Relaxed structures: Fd-3m ZnFe2O4(100) on I4/mmm K2UO4(001)

1 cell of ZnFe2O4(100) on 2 of K2UO4(001), with [01-1] along [1-10]; the film is strained by +3.0% and +2.1% in the plane and −3.1% along its normal. The learned potential PET-MAD placed the film on the substrate, for up to three pairs of terminations. DFT then relaxed up to 6 Å on each side of the interface, with the rest of the substrate held and the rest of the film rigid, and the same atoms of each slab alone.

The interface (22 Fe, 12 K, 68 O, 6 U and 11 Zn atoms), relaxed in r2SCAN+rVV10:
119
Lattice="4.3129 4.3129 0 -4.3129 4.3129 0 0 0 56" pbc="T T F"
O -0.005 0.007 7.502
K 2.154 2.157 7.451
O -0.005 4.32 7.502
K 2.154 6.47 7.451
U -0.004 0.004 9.419
O -0.009 2.16 9.412
O -2.161 4.314 9.406
U -0.004 4.317 9.419
O 2.152 4.314 9.406
O -0.009 6.473 9.412
O -0.003 0.005 11.349
O -0.003 4.318 11.349
K -2.156 2.163 11.415
K 2.157 2.163 11.415
K 0 0 13.967
O -2.156 2.156 14.026
O 2.156 2.156 14.026
K 0 4.313 13.967
U -2.156 2.156 15.962
O 0 2.156 15.962
U 2.156 2.156 15.962
O -2.157 4.313 15.962
O 2.157 4.313 15.962
O 0 6.469 15.962
O -2.156 2.156 17.898
O 2.156 2.156 17.898
K 0 0 17.957
K 0 4.313 17.957
K -2.124 6.41 20.503
K 2.115 6.486 20.512
O 0.162 8.436 20.546
O -0.164 4.444 20.59
O 0.002 2.092 22.262
O 2.189 4.286 22.26
U 0.003 4.278 22.48
U -0.014 8.608 22.475
O -2.207 4.281 22.661
O -0.008 6.488 22.659
O 0.225 4.057 24.305
O 4.022 4.571 24.512
K -2.155 6.426 24.478
K 2.154 6.431 24.633
O -2.281 4.347 26.202
O -0.078 6.546 26.191
Fe 0.3 8.281 26.214
Zn -1.132 5.406 27.228
O 4.068 4.49 28.025
O 1.881 2.364 28.217
O 0.082 4.212 28.245
O 2.262 6.331 28.203
Fe -0.169 2.232 28.325
Fe 2.098 4.433 28.316
Zn 1.012 7.576 29.079
Fe 2.077 2.179 30.177
O 0.013 2.319 30.239
O 1.97 4.24 30.238
Fe -0.091 4.396 30.226
O -2.146 4.465 30.221
O -0.199 6.425 30.218
Zn 3.136 5.448 31.285
Fe -2.256 4.37 32.244
O -0.16 4.527 32.194
O -2.193 6.37 32.194
Fe -0.1 6.527 32.244
O -2.315 2.371 32.294
O -0.036 8.527 32.292
Zn 0.98 3.292 33.258
O -2.411 4.309 34.224
O 0.058 6.589 34.224
O -0.254 2.153 34.323
O 2.214 4.432 34.322
Fe 4.215 4.37 34.273
Fe 2.059 6.526 34.273
Zn -1.177 5.449 35.288
O -0.16 0.214 36.253
Fe -0.1 2.214 36.303
Fe 2.057 4.37 36.303
O 2.12 6.37 36.253
O 1.998 2.371 36.353
O -0.036 4.214 36.352
Zn 0.979 7.605 37.317
Fe 2.059 2.213 38.332
O 0.058 2.276 38.283
O 1.902 4.309 38.283
Fe -0.098 4.37 38.332
O -2.099 4.432 38.382
O -0.254 6.466 38.382
Zn 3.135 5.449 39.347
O -0.16 4.527 40.312
O -2.193 6.37 40.312
O -2.315 2.371 40.412
Fe -2.256 4.37 40.362
Fe -0.1 6.527 40.362
O -0.036 8.527 40.411
Zn 0.98 3.292 41.376
O -2.411 4.309 42.342
O 0.058 6.589 42.342
O -0.254 2.153 42.441
O 2.214 4.432 42.441
Fe 4.215 4.37 42.391
Fe 2.059 6.526 42.391
Zn -1.176 5.448 43.348
O 4.094 4.498 44.346
O 2.177 6.395 44.346
Fe -0.094 2.226 44.38
O 1.934 2.333 44.376
O 0.027 4.249 44.376
Fe 2.061 4.363 44.388
Zn 0.925 7.548 45.367
Fe 2.098 2.181 46.287
O 0.091 2.405 46.326
Fe -0.126 4.413 46.288
O 1.907 4.215 46.357
O -0.293 6.332 46.429
O -2.125 4.497 46.527
Zn 3.152 5.46 47.467
Fe -3.01 3.609 48.199
O -0.006 0.283 48.615
O -2.019 2.304 48.617

The strained slab of Fd-3m ZnFe2O4(100) alone (22 Fe, 44 O and 11 Zn atoms), relaxed in r2SCAN+rVV10:
77
Lattice="4.3129 4.3129 0 -4.3129 4.3129 0 0 0 35.84" pbc="T T F"
O -2.194 4.38 6.694
O -0.138 6.59 6.652
Fe 0.957 7.659 7.369
Zn -1.169 5.504 7.759
O 4.129 4.432 8.593
O 2.121 6.458 8.617
Fe -0.156 2.257 8.801
O 1.883 2.393 8.793
O 0.093 4.294 8.776
Fe 2.114 4.449 8.833
Zn 0.957 7.61 9.969
Fe 2.035 2.215 10.776
O -0.005 2.317 10.784
O 1.986 4.29 10.765
Fe -0.097 4.351 10.768
O -2.136 4.49 10.837
O -0.245 6.421 10.852
Zn 3.144 5.459 11.877
Fe -2.258 4.372 12.845
O -0.162 4.53 12.795
O -2.195 6.372 12.795
Fe -0.102 6.529 12.845
O -2.317 2.373 12.895
O -0.038 8.529 12.894
Zn 0.978 3.295 13.859
O -2.413 4.312 14.825
O 0.056 6.592 14.825
O -0.256 2.155 14.924
O 2.212 4.434 14.924
Fe 4.213 4.372 14.874
Fe 2.057 6.528 14.874
Zn -1.179 5.452 15.889
O -0.162 0.217 16.854
Fe -0.102 2.216 16.904
Fe 2.055 4.372 16.904
O 2.118 6.372 16.854
O 1.996 2.373 16.954
O -0.038 4.216 16.953
Zn 0.978 7.608 17.918
Fe 2.057 2.215 18.933
O 0.056 2.279 18.884
O 1.9 4.312 18.884
Fe -0.1 4.372 18.933
O -2.101 4.434 18.983
O -0.256 6.468 18.983
Zn 3.134 5.452 19.948
O -0.162 4.53 20.913
O -2.195 6.372 20.913
O -2.317 2.373 21.013
Fe -2.258 4.372 20.963
Fe -0.102 6.529 20.963
O -0.038 8.529 21.012
Zn 0.978 3.295 21.977
O -2.413 4.312 22.943
O 0.056 6.592 22.943
O -0.256 2.155 23.042
O 2.212 4.434 23.042
Fe 4.213 4.372 22.992
Fe 2.057 6.528 22.992
Zn -1.178 5.45 23.949
O 4.092 4.501 24.948
O 2.176 6.397 24.947
Fe -0.096 2.228 24.982
O 1.933 2.335 24.977
O 0.025 4.252 24.977
Fe 2.059 4.366 24.989
Zn 0.923 7.551 25.968
Fe 2.096 2.183 26.888
O 0.089 2.407 26.927
Fe -0.128 4.415 26.889
O 1.905 4.217 26.958
O -0.295 6.334 27.03
O -2.127 4.499 27.128
Zn 3.15 5.463 28.068
Fe -3.012 3.611 28.8
O -0.008 0.285 29.216
O -2.021 2.307 29.218

The interface (22 Fe, 12 K, 68 O, 6 U and 11 Zn atoms), relaxed in r2SCAN+rVV10:
119
Lattice="4.3129 4.3129 0 -4.3129 4.3129 0 0 0 56" pbc="T T F"
K 2.154 2.157 7.312
K 2.154 6.47 7.312
O -0.005 0.007 7.363
O -0.005 4.32 7.363
U -0.004 0.004 9.28
O -0.009 2.16 9.273
O -2.161 4.314 9.267
U -0.004 4.317 9.28
O 2.152 4.314 9.267
O -0.009 6.473 9.273
O -0.003 0.005 11.209
O -0.003 4.318 11.209
K -2.156 2.163 11.276
K 2.157 2.163 11.276
K 0 0 13.828
K 0 4.313 13.828
O -2.156 2.156 13.887
O 2.156 2.156 13.887
U -2.156 2.156 15.823
O 0 2.156 15.823
U 2.156 2.156 15.823
O -2.157 4.313 15.823
O 2.157 4.313 15.823
O 0 6.469 15.823
K 0 0 17.818
O -2.156 2.156 17.759
O 2.156 2.156 17.759
K 0 4.313 17.818
K 2.14 2.19 20.395
O 4.08 4.292 20.43
K 2.141 6.395 20.402
O 0.168 4.301 20.486
O -2.223 4.281 22.138
O 0.007 2.099 22.358
U -0.031 4.294 22.384
O -0.047 6.486 22.362
U -0.019 8.602 22.369
O 2.182 4.317 22.603
O -0.244 4.272 24.225
O -4.071 4.279 24.414
K 2.074 2.155 24.509
K 2.161 6.431 24.675
O -0.1 6.754 26.169
Fe 0.028 8.51 26.228
O 0.067 1.703 26.27
Zn -0.724 5.731 27.573
Fe -0.097 2.155 28.049
O 4.181 4.265 28.111
O 0.143 4.175 28.249
O 2.024 2.293 28.314
O 2.29 6.219 28.277
Fe 2.198 4.343 28.424
Zn 1.087 7.437 29.23
O 0.077 2.209 30.2
O 2.023 4.138 30.317
Fe -0.042 4.19 30.283
O -2.083 4.33 30.301
O -0.16 6.265 30.288
Fe -2.245 6.353 30.258
Zn 3.227 5.359 31.304
Fe -2.208 4.234 32.301
O -0.111 4.392 32.251
O -2.145 6.234 32.251
Fe -0.051 6.391 32.301
O 0.012 8.392 32.35
O 2.046 6.548 32.351
Zn 1.028 3.157 33.315
O -2.362 4.174 34.281
Fe 2.107 6.39 34.33
O 0.106 6.454 34.281
Fe -0.05 8.547 34.33
O -0.206 2.017 34.38
O 2.262 4.296 34.38
Zn -1.129 5.314 35.345
O 4.202 4.392 36.31
O 2.168 6.234 36.31
Fe -0.051 2.078 36.36
O 2.046 2.236 36.41
O 0.012 4.079 36.409
Fe 2.105 4.234 36.36
Zn 1.028 7.47 37.374
O 0.106 2.141 38.34
O 1.95 4.174 38.34
Fe -0.05 4.234 38.389
O -2.051 4.296 38.439
O -0.206 6.33 38.439
Fe -2.206 6.39 38.389
Zn 3.184 5.314 39.404
Fe -2.208 4.234 40.419
O -0.111 4.392 40.369
O -2.145 6.234 40.369
Fe -0.051 6.391 40.419
O 2.046 6.548 40.469
O 0.012 8.392 40.468
Zn 1.028 3.157 41.433
O -2.362 4.174 42.399
Fe 2.107 6.39 42.448
O 0.106 6.454 42.399
Fe -0.05 8.547 42.448
O -0.206 2.017 42.498
O 2.262 4.296 42.498
Zn -1.177 5.365 43.449
Fe -0.029 2.092 44.432
O 0.105 4.137 44.36
Fe 2.127 4.213 44.441
O 4.133 4.369 44.397
O 2.22 6.238 44.386
O 1.968 2.231 44.567
Zn 0.929 7.382 45.405
Fe -0.12 4.349 46.22
O -0.002 2.343 46.357
O -2.076 4.263 46.356
O 1.927 4.199 46.468
O -0.267 6.218 46.455
Fe 2.095 2.121 46.616
Zn 2.801 5.757 47.295
Fe -2.355 4.149 48.269
O -2.569 5.882 48.393
O -2.069 2.504 48.725

The strained slab of Fd-3m ZnFe2O4(100) alone (22 Fe, 44 O and 11 Zn atoms), relaxed in r2SCAN+rVV10:
77
Lattice="4.3129 4.3129 0 -4.3129 4.3129 0 0 0 35.84" pbc="T T F"
O -0.229 6.753 6.561
O 0.167 1.567 6.776
Fe 0.222 8.396 6.941
Zn -0.772 5.71 7.988
Fe -0.087 2.162 8.523
O 0.113 4.187 8.761
O 4.157 4.234 8.818
O 2.292 6.219 8.791
O 2.02 2.294 8.85
Fe 2.196 4.343 8.993
Zn 1.095 7.365 9.857
O 0.062 2.203 10.73
Fe -0.067 4.172 10.817
Fe -2.266 6.335 10.797
O 1.986 4.138 10.871
O -2.094 4.315 10.854
O -0.185 6.238 10.853
Zn 3.224 5.346 11.846
Fe -2.227 4.215 12.848
O -0.13 4.372 12.798
O -2.163 6.215 12.798
Fe -0.07 6.372 12.848
O 2.027 6.529 12.898
O -0.006 8.372 12.897
Zn 1.009 3.137 13.862
O -2.381 4.154 14.828
O 0.087 6.434 14.828
O -0.225 1.998 14.927
O 2.244 4.277 14.927
Fe 2.088 6.371 14.877
Fe -0.068 8.528 14.877
Zn -1.148 5.294 15.892
Fe -0.07 2.059 16.907
Fe 2.086 4.215 16.907
O 4.183 4.372 16.857
O 2.149 6.215 16.857
O 2.027 2.216 16.957
O -0.006 4.059 16.956
Zn 1.009 7.45 17.921
O 0.087 2.121 18.887
Fe -0.068 4.215 18.936
O 1.932 4.154 18.887
Fe -2.225 6.371 18.936
O -2.069 4.277 18.985
O -0.225 6.311 18.986
Zn 3.165 5.294 19.951
O -0.13 4.372 20.916
O -2.163 6.215 20.916
Fe -2.227 4.215 20.966
Fe -0.07 6.372 20.966
O 2.027 6.529 21.016
O -0.006 8.372 21.015
Zn 1.009 3.137 21.98
O -2.381 4.154 22.946
O 0.087 6.434 22.946
O -0.225 1.998 23.045
O 2.244 4.277 23.045
Fe 2.088 6.371 22.995
Fe -0.068 8.528 22.995
Zn -1.196 5.346 23.996
O 0.087 4.117 24.907
O 4.114 4.349 24.944
O 2.201 6.218 24.933
Fe -0.048 2.072 24.979
Fe 2.108 4.193 24.988
O 1.949 2.212 25.114
Zn 0.911 7.363 25.952
Fe -0.139 4.329 26.767
O -0.021 2.324 26.904
O -2.095 4.243 26.903
O 1.908 4.179 27.015
O -0.286 6.199 27.002
Fe 2.076 2.101 27.163
Zn 2.782 5.737 27.842
Fe -2.374 4.129 28.816
O -2.588 5.863 28.94
O -2.088 2.485 29.272
